Relaxed structures: amorphous Hf45Ti24Y23Al8 oxide

A learned potential made each cell by melting and quenching, and DFT then relaxed it at 0 K.

A cell of the glass, with its volume free (Al2Hf16O65Ti9Y8), relaxed in r2SCAN+rVV10:
100
Lattice="10.6324 0 0 0 10.6324 0 0 0 10.6324" pbc="T T T"
O 6.986 2.081 0.07
O 2.383 9.832 0.112
Hf 7.673 0.081 0.167
Hf 9.092 7.656 0.295
O 0.499 8.442 0.342
Hf 4.437 10.183 0.294
Y 5.278 6.169 0.355
O 4.3 1.666 0.488
Y 2.539 3.285 0.494
O 2.963 6.697 0.596
O 9.103 3.623 0.706
O 7.138 7.356 0.803
Ti 10.416 4.903 0.942
O 6.124 9.939 1.442
O 0.281 0.217 1.545
O 3.97 4.694 1.711
O 8.536 9.242 1.689
Hf 7.493 2.958 1.897
O 1.337 4.796 1.92
O 8.022 1.045 2.043
O 6.674 4.854 2.018
O 9.489 6.225 2.05
Al 2.633 6.04 2.209
Hf 1.618 9.375 2.217
Ti 6.755 8.445 2.345
O 3.785 10.268 2.3
Al 4.167 1.509 2.395
O 2.463 2.11 2.379
O 5.574 2.616 2.622
O 5.316 7.238 2.556
O 1.744 7.473 2.858
Hf 9.451 0.076 2.99
Ti 5.076 4.415 3.169
O 8.644 3.591 3.424
Hf 8.065 5.577 3.495
O 10.548 9.146 3.537
O 3.529 5.864 3.812
O 7.9 7.652 3.836
O 2.03 10.363 4.04
O 10.61 1.378 4.128
Ti 1.879 1.702 4.084
O 3.95 1.392 4.244
O 5.912 9.089 4.168
O 6.254 5.393 4.476
Y 0.059 7.182 4.472
O 1.365 3.462 4.558
Hf 4.129 10.064 4.601
O 4.332 3.697 4.662
Hf 5.116 7.081 4.684
O 8.469 10.416 4.847
O 9.269 5.491 5.085
Y 9.888 3.334 5.386
Hf 2.702 4.721 5.355
O 3.615 8.292 5.354
O 7.118 2.122 5.506
Ti 7.653 8.838 5.486
O 1.205 8.487 5.847
Y 0.254 10.386 5.811
O 1.276 5.994 6.042
O 1.941 1.193 6.132
Y 5.025 2.254 6.164
O 9.3 8.199 6.167
O 6.404 7.562 6.305
O 4.983 10.569 6.317
O 3.972 6.136 6.356
Ti 7.87 1.021 6.657
O 9.566 1.541 6.719
Ti 2.404 7.526 6.716
O 3.218 3.736 7.028
O 7.547 9.773 7.177
O 0.74 3.593 7.302
O 5.639 4.059 7.513
Y 7.259 5.681 7.726
Hf 2.107 2.19 7.804
O 9.122 4.484 8.015
Ti 9.54 8.515 8.028
O 3.03 8.664 8.011
Y 5.387 8.97 7.962
Ti 4.204 5.181 8.062
O 0.107 10.024 8.101
O 7.188 1.979 8.176
O 4.105 1.735 8.256
O 0.411 7.446 8.298
Hf 0.439 5.284 8.399
O 2.451 6.091 8.516
O 5.384 6.472 8.669
O 8.357 7.309 8.829
Hf 5.5 2.658 9.384
Hf 8.539 3.06 9.384
O 1.536 1.553 9.622
O 6.009 10.478 9.577
O 4.134 4.188 9.735
O 6.961 4.329 9.661
Hf 2.279 7.886 9.817
O 8.996 9.424 9.828
O 9.324 1.251 10.021
O 0.85 4.125 10.009
Hf 0.318 0.01 10.09
O 4.433 8.369 10.093
O 10.089 6.041 10.191

A cell of the glass, with its volume free (Al4Hf16O66Ti8Y8), relaxed in r2SCAN+rVV10:
102
Lattice="10.7706 0 0 0 10.7706 0 0 0 10.7706" pbc="T T T"
O 5.471 9.988 0.007
Y 7.338 6.151 0.091
O 3.97 3.281 0.171
O 3.095 5.783 0.251
Y 0.972 6.956 0.481
Hf 8.947 9.106 0.512
O 0.357 4.724 0.593
O 10.714 10.254 0.814
Al 6.366 0.928 0.954
O 2.433 10.442 1.041
O 8.478 4.602 1.211
O 7.895 10.757 1.183
Hf 2.746 1.72 1.264
O 9.883 2.362 1.282
O 7.303 8.145 1.271
O 9.723 7.326 1.425
Ti 4.251 9.682 1.395
O 4.611 1.002 1.452
O 2.243 3.601 1.839
Hf 4.163 4.716 1.786
O 5.914 5.688 1.762
O 4.338 7.886 1.785
O 7.095 2.028 2.234
O 1.489 7.989 2.301
Hf 8.857 1.121 2.538
Hf 0.286 3.517 2.485
Hf 0.982 9.935 2.594
O 1.15 1.313 2.746
O 5.613 9.831 2.783
Hf 6.335 7.748 2.944
Y 7.242 4.115 3.02
O 9.644 9.967 2.979
O 2.96 5.738 3.065
Ti 9.609 6.639 3.124
O 5.056 3.695 3.26
O 3.153 9.6 3.252
O 0.159 5.362 3.384
Ti 3.151 7.669 3.393
O 7.865 6.276 3.457
O 9.373 2.909 3.757
O 3.531 1.344 4.215
Ti 4.636 10.613 4.228
O 1.385 3.369 4.283
O 4.797 7.296 4.264
O 10.029 7.879 4.309
Ti 1.953 5.128 4.547
O 7.271 8.694 4.495
O 8.518 0.656 4.646
Al 8.881 9.468 4.569
O 1.086 10.153 4.679
Hf 1.521 1.38 4.911
O 1.993 7.14 4.879
O 5.938 0.783 5.181
Y 5 2.832 5.252
O 7.231 3.406 5.353
Ti 8.889 2.235 5.496
O 3.453 4.479 5.492
O 4.291 9.595 5.688
Hf 0.687 8.417 5.857
O 10.623 1.893 6.079
O 9.734 9.508 6.118
Y 5.648 7.739 6.261
O 1.273 5.004 6.402
Al 6.587 0.225 6.732
O 2.425 1.162 6.657
O 9.302 4.232 6.691
O 6.989 6.195 6.861
O 10.417 7.059 7.187
O 7.808 1.394 7.305
Hf 7.294 4.402 7.305
Ti 3.035 4.871 7.289
O 6.98 9.33 7.307
Ti 10.585 5.254 7.444
O 4.174 6.254 7.438
O 1.868 8.921 7.363
Hf 3.376 10.251 7.447
O 5.421 3.547 7.476
O 5.189 0.515 7.767
Y 9.368 8.934 8.135
Y 0.751 1.85 8.223
O 4.55 8.689 8.262
O 2.816 3.369 8.392
O 0.068 10.649 8.584
O 2.071 5.794 8.793
O 0.18 4.124 8.928
Al 8.002 1.178 9.101
Y 4.669 2.158 9.061
O 2.828 0.361 9.179
O 8.045 4.625 9.244
Hf 3.671 7.076 9.296
Hf 6.338 8.922 9.317
O 9.449 2.054 9.359
O 8.096 10.232 9.52
O 8.081 7.829 9.64
O 5.57 7.064 9.903
O 10.617 8.381 9.954
Hf 1.255 9.968 10.019
O 6.625 1.741 10.107
Hf 2.062 4.149 10.212
O 2.485 8.35 10.239
O 1.511 2.158 10.484
Hf 9.491 3.693 10.454

A cell of the glass, with its volume free (Al2Hf16O65Ti9Y8), relaxed in r2SCAN+rVV10:
100
Lattice="10.7529 0 0 0 10.7529 0 0 0 10.7529" pbc="T T T"
O 10.123 1.69 0.095
Hf 5.971 3.155 0.085
O 9.884 7.013 0.128
O 4.47 1.732 0.159
O 5.393 9.951 0.194
O 4.03 4.222 0.402
Ti 0.964 0.42 0.51
O 8.52 9.693 0.705
O 7.661 2.395 0.85
O 2.815 10.561 0.881
O 4.738 7.106 0.959
Hf 10.489 3.603 1.153
O 1.777 7.872 1.219
Hf 8.675 0.716 1.418
Al 0.279 7.039 1.463
Y 6.741 8.706 1.645
Hf 4.615 0.322 1.73
O 0.636 5.344 1.768
O 10.627 0.091 2.005
O 8.814 4.64 1.964
O 6.027 3.728 2.084
Ti 3.31 7.731 2.088
O 1.159 2.621 2.19
O 6.692 0.352 2.347
O 7.403 6.85 2.55
O 9.364 2.272 2.67
O 4.654 9.102 2.716
Ti 7.687 3.295 2.757
O 3.4 6.108 2.915
O 10.355 7.594 3.009
Y 5.506 5.524 3.277
O 4.138 1.206 3.549
Hf 9.023 6.008 3.503
Y 2.122 4.41 3.611
Hf 0.203 1.379 3.654
O 1.756 10.705 3.754
O 2.613 8.273 3.885
Hf 0.691 8.936 4.129
O 7.483 4.741 4.206
O 7.312 2.387 4.323
O 10.526 4.808 4.389
O 9.901 10.263 4.375
O 4.285 4.056 4.512
O 6.665 9.368 4.455
Y 6.061 0.725 4.682
O 1.666 2.408 4.651
Hf 4.385 8.555 4.817
Ti 2.822 0.891 4.941
O 5.829 7.02 5.037
O 8.591 6.888 5.308
O 9.974 1.98 5.373
O 4.142 10.345 5.555
Ti 7.383 8.317 5.685
O 0.695 8.023 5.847
Hf 7.089 3.656 5.95
O 2.123 4.464 5.969
Hf 0.175 3.743 6.102
O 1.044 0.146 6.158
Hf 9.548 0.173 6.272
O 3.725 7.418 6.381
O 7.582 0.666 6.469
O 5.631 2.274 6.474
Hf 3.889 3.652 6.483
O 2.966 1.771 6.731
O 5.635 4.931 6.712
Al 5.311 6.696 6.836
O 8.858 8.98 6.751
Hf 9.947 7.11 6.873
O 8.743 3.65 6.97
O 6.184 8.428 7.051
O 0.036 5.376 7.314
Ti 1.47 1.029 7.695
O 0.564 2.703 7.838
Y 2.304 8.104 7.899
Ti 6.488 0.925 8.01
O 10.101 0.436 8.189
O 2.319 10.229 8.318
O 8.587 6.668 8.418
O 4.921 0.123 8.484
O 0.213 7.819 8.48
O 3.7 3.764 8.614
O 5.313 6.83 8.612
Y 9.323 2.524 8.879
O 7.38 10.265 8.851
O 6.948 2.329 9.063
Hf 5.843 8.863 9.149
O 2.569 6.332 9.315
Y 0.523 5.679 9.407
O 3.8 8.738 9.484
Y 9.339 9.128 9.45
Ti 3.519 10.563 9.739
O 2.126 1.366 9.753
Ti 2.925 3.095 10.1
O 9.471 4.392 10.105
Hf 4.349 5.967 10.119
O 6.389 5.01 10.233
Hf 8.139 6.066 10.192
O 7.151 7.854 10.336
O 1.307 3.825 10.426
O 0.446 9.862 10.354

A cell of the glass, with its volume free (Al3Hf16O66Ti8Y9), relaxed in r2SCAN+rVV10:
102
Lattice="10.9178 0 0 0 10.9178 0 0 0 10.9178" pbc="T T T"
O 4.305 2.749 0.021
Hf 4.149 4.719 0.223
Ti 6.743 9.844 0.282
Y 10.099 1.886 0.379
Hf 6.101 1.999 0.639
O 8.165 6.078 0.583
O 2.194 4.811 0.68
O 10.797 10.734 0.724
O 2.376 1.135 0.91
O 8.045 2.649 0.948
O 6.24 4.289 1.095
Hf 3.345 10.384 1.101
O 8.114 10.552 1.067
O 9.839 8.527 1.227
Hf 6.312 6.5 1.275
O 5.269 10.901 1.373
O 2.455 8.625 1.468
O 0.55 6.562 1.623
O 6.38 8.495 1.739
O 0.665 2.746 1.917
O 4.462 5.883 1.917
Y 9.36 6.725 2.347
Hf 1.059 4.719 2.35
Hf 9.766 10.257 2.395
Al 2.17 1.875 2.549
O 9.761 4.415 2.493
O 9.537 1.308 2.701
O 5.901 2.17 2.698
O 2.986 3.452 2.887
Y 7.538 3.678 3.01
Hf 1.41 7.916 3.04
O 3.193 0.397 3.135
O 7.319 6.165 3.157
O 2.201 6.064 3.55
O 8.661 8.846 3.458
Ti 10.532 2.602 3.605
O 0.359 9.631 3.614
Ti 6.797 9.219 3.669
Hf 3.981 4.965 3.783
O 7.026 0.008 3.871
Hf 5.067 0.783 3.869
O 1.062 1.519 4.039
O 10.722 7.011 4.219
O 0.569 4.059 4.322
O 5.817 4.441 4.429
O 4.965 9.608 4.378
O 4.753 6.838 4.556
O 8.943 2.83 4.72
O 2.444 8.562 4.698
Hf 6.606 6.269 5.105
Y 1.719 10.687 5.1
Al 4.09 8.309 5.219
O 7.139 8.275 5.306
O 4.319 1.815 5.377
Y 9.731 8.56 5.441
Y 1.117 5.655 5.612
O 3.148 4.757 5.654
O 7.958 5.053 6.012
Ti 9.005 3.455 6.385
O 10.781 10.279 6.354
Hf 3.853 3.218 6.802
O 10.36 4.712 6.945
O 0.484 7.431 6.942
O 4.171 8.075 6.97
O 7.395 2.972 7.228
O 6.344 6.592 7.238
O 2.473 10.156 7.218
O 8.042 0.029 7.335
O 8.903 7.893 7.348
O 10.134 2.198 7.392
Al 6.896 4.79 7.541
O 5.435 10.492 7.643
O 5.118 4.57 7.672
Y 6.961 8.804 7.7
Ti 9.771 0.401 7.831
O 2.109 3.101 7.771
Ti 1.166 8.945 7.875
O 4.594 1.922 8.184
Hf 9.872 6.401 8.24
Hf 6.513 1.356 8.309
Ti 4.011 9.615 8.362
Hf 4.654 6.607 8.468
Ti 0.308 3.495 8.624
O 8.133 5.341 8.711
O 0.099 10.076 8.836
O 2.395 8.206 8.972
O 0.584 5.289 9.062
O 5.196 8.427 9.255
O 3.285 5.604 9.492
O 9.216 0.581 9.564
Y 2.866 1.705 9.637
O 6.677 2.944 9.671
O 10.539 7.667 9.658
O 0.803 2.207 9.773
O 9.698 3.619 9.897
O 7.767 8.99 9.89
O 3.505 10.51 9.969
O 6.364 0.47 10.124
O 5.631 6.052 10.29
Hf 9.737 9.486 10.378
Hf 7.93 4.3 10.503
Y 1.526 6.687 10.473

A cell of the glass, with its volume free (Al3Hf16O65Ti9Y7), relaxed in r2SCAN+rVV10:
100
Lattice="10.6773 0 0 0 10.6773 0 0 0 10.6773" pbc="T T T"
O 1.207 3.753 0.22
Hf 4.072 0.04 0.72
Hf 8.297 4.23 0.702
O 5.74 9.498 0.68
O 8.754 10.512 0.673
O 8.932 2.353 0.765
Hf 2.724 7.723 0.76
O 0.997 9.331 0.775
O 5.392 1.566 0.872
O 7.403 6.151 0.889
O 4.551 6.792 1.025
Al 1.864 2.38 1.385
O 10.02 5.379 1.376
Ti 8.959 7.005 1.42
O 7.917 8.522 1.379
O 0.446 1.482 2.116
O 3.451 9.106 2.194
O 2.918 0.949 2.272
Al 8.36 9.976 2.414
Hf 6.314 2.209 2.457
O 1.773 7.182 2.455
Y 6.113 7.675 2.46
O 7.874 3.67 2.737
O 2.343 3.428 2.764
Y 1.172 10.116 2.762
O 7.903 0.968 2.89
Hf 9.497 2.199 2.955
O 4.978 3.511 3.159
O 8.639 6.842 3.215
O 9.81 9.438 3.305
Y 1.273 5.224 3.434
O 5.307 0.912 3.63
O 6.402 5.856 3.706
O 7.253 9.25 3.719
O 10.133 3.916 3.79
Ti 3.2 7.933 3.769
Hf 3.591 2.119 3.87
O 3.375 6.079 4.154
O 4.858 8.434 4.301
Hf 8.338 5.104 4.464
O 2.032 9.021 4.649
Hf 5.012 5.029 4.792
Hf 8.919 8.249 4.85
O 9.765 1.542 4.929
O 1.878 1.772 5.009
O 10.229 6.424 4.979
Hf 5.905 10.096 5.204
O 6.926 3.961 5.466
O 1.359 4.406 5.548
Ti 0.268 2.86 5.627
O 4.403 3.116 5.579
O 4.047 0.452 5.824
O 7.813 6.637 5.837
O 6.876 1.069 5.907
O 10.204 9.223 6.121
Al 6.01 2.577 6.177
O 9.544 4.183 6.241
O 7.661 9.191 6.169
Ti 0.209 5.629 6.53
O 5.031 6.149 6.522
O 1.618 6.793 6.534
Hf 1.453 8.803 6.622
Ti 2.705 1.289 6.665
Y 8.869 0.385 6.793
O 5.479 9.185 7.062
O 0.692 2.194 7.24
Hf 6.545 7.371 7.279
O 3.164 8.352 7.582
O 1.885 10.602 7.647
O 6.211 2.945 7.839
Y 8.04 4.119 7.861
O 9.764 6.503 7.862
O 3.209 2.431 8.007
Y 3.209 6.133 8.011
O 8.862 2.047 8.3
O 1.147 4.685 8.349
O 0.712 8.433 8.547
O 6.913 5.855 8.595
Ti 4.407 9.21 8.571
Ti 9.555 8.057 8.791
O 9.679 10.122 8.893
O 7.672 8.402 8.969
Hf 1.534 2.768 9.08
O 5.025 7.483 9.066
O 4.622 0.235 9.27
O 4.215 4.705 9.426
O 7.245 0.548 9.529
Y 4.999 2.487 9.497
Hf 1.047 10.109 9.621
O 9.274 4.47 9.661
Ti 9.044 1.197 9.918
O 0.322 1.32 9.853
O 2.035 6.536 10.033
Hf 0.328 5.451 10.113
O 3.048 9.307 10.133
Hf 5.643 5.79 10.205
O 9.911 7.32 10.43
Ti 7.322 9.676 10.394
O 2.764 1.714 10.576
O 6.475 3.896 10.669

A cell of the glass, with its volume free (Al3Hf16O66Ti8Y9), relaxed in r2SCAN+rVV10:
102
Lattice="10.8586 0 0 0 10.8586 0 0 0 10.8586" pbc="T T T"
Ti 8.931 9.236 0.176
O 10.528 10.595 0.379
Hf 0.503 4.022 0.478
O 6.111 5.15 0.528
O 7.475 8.085 0.568
O 3.215 6.204 0.666
Y 5.843 9.751 0.797
O 7.312 2.503 0.861
Ti 4.952 6.552 0.894
O 1.555 8.324 0.901
O 8.018 10.668 0.933
Y 3.42 1.438 1.007
Hf 9.122 1.558 1.297
O 9.849 8.35 1.432
O 1.797 2.836 1.526
O 0.632 5.655 1.839
O 4.307 8.281 1.787
O 10.029 3.361 2.008
O 8.531 5.907 1.984
O 4.598 3.112 2.078
Ti 1.984 6.813 2.112
Hf 0.474 9.655 2.085
O 5.504 0.571 2.183
Ti 6.361 2.359 2.418
O 2.245 10.745 2.411
O 10.514 0.737 2.697
O 5.51 6.318 2.881
Y 8.263 7.846 2.859
O 8.148 1.562 3.149
O 6.372 9.053 3.224
O 6.662 3.967 3.267
Hf 9.797 5.01 3.256
O 2.935 5.845 3.369
Al 5.003 7.919 3.376
Hf 4.554 4.515 3.535
O 1.378 8.279 3.453
Y 1.113 2.371 3.57
O 9.909 9.391 3.733
Al 6.092 10.806 3.866
O 0.643 4.444 4.242
Hf 2.83 9.882 4.18
O 9.61 6.816 4.326
Hf 9.333 0.391 4.409
O 6.023 1.752 4.377
O 2.978 3.449 4.498
O 8.986 4.013 4.702
O 3.925 8.164 4.71
O 4.553 10.627 4.672
O 2.206 0.841 4.926
O 7.48 10.565 5.02
Hf 7.263 3.307 5.144
O 10.671 1.522 5.312
Hf 10.835 8.139 5.254
O 5.3 3.952 5.357
Ti 1.962 4.974 5.361
Y 4.167 1.815 5.701
O 1.323 6.734 5.88
O 1.83 9.318 5.923
O 3.585 5.767 6.068
O 10.139 10.02 6.144
O 7.99 1.865 6.532
O 7.153 5.006 6.489
Hf 1.034 0.385 6.567
Al 7.163 0.251 6.685
Hf 3.231 7.73 6.675
O 1.46 4.251 6.99
O 9.775 7.556 6.973
Hf 5.138 5.04 7.123
O 5.601 0.774 7.208
Ti 8.477 6.152 7.172
O 5.228 7.139 7.184
O 3.981 3.31 7.398
O 7.612 9.508 7.437
O 2.874 0.953 7.493
O 9.574 4.875 7.655
O 0.458 1.94 7.925
Ti 9.491 9.57 7.956
O 4.132 9.205 8.089
Y 9.127 2.73 8.255
O 0.651 10.064 8.344
Hf 2.31 2.922 8.352
Y 0.623 5.836 8.394
O 2.28 7.241 8.414
Hf 6.109 8.388 8.514
O 7.555 6.795 8.603
O 9.231 0.394 8.705
Hf 4.472 0.347 8.842
O 5.129 4.751 9.093
O 7.599 3.778 9.431
O 9.469 8.515 9.439
O 6.154 10.169 9.503
Hf 0.367 0.705 9.643
O 1.703 4.281 9.684
O 2.152 1.51 9.963
O 4.874 2.057 10.04
Ti 5.978 3.633 10.196
O 10.241 5.368 10.241
O 5.172 7.665 10.236
Y 2.996 8.352 10.153
O 10.169 2.381 10.448
Y 8.198 5.896 10.687
O 3.818 10.37 10.66
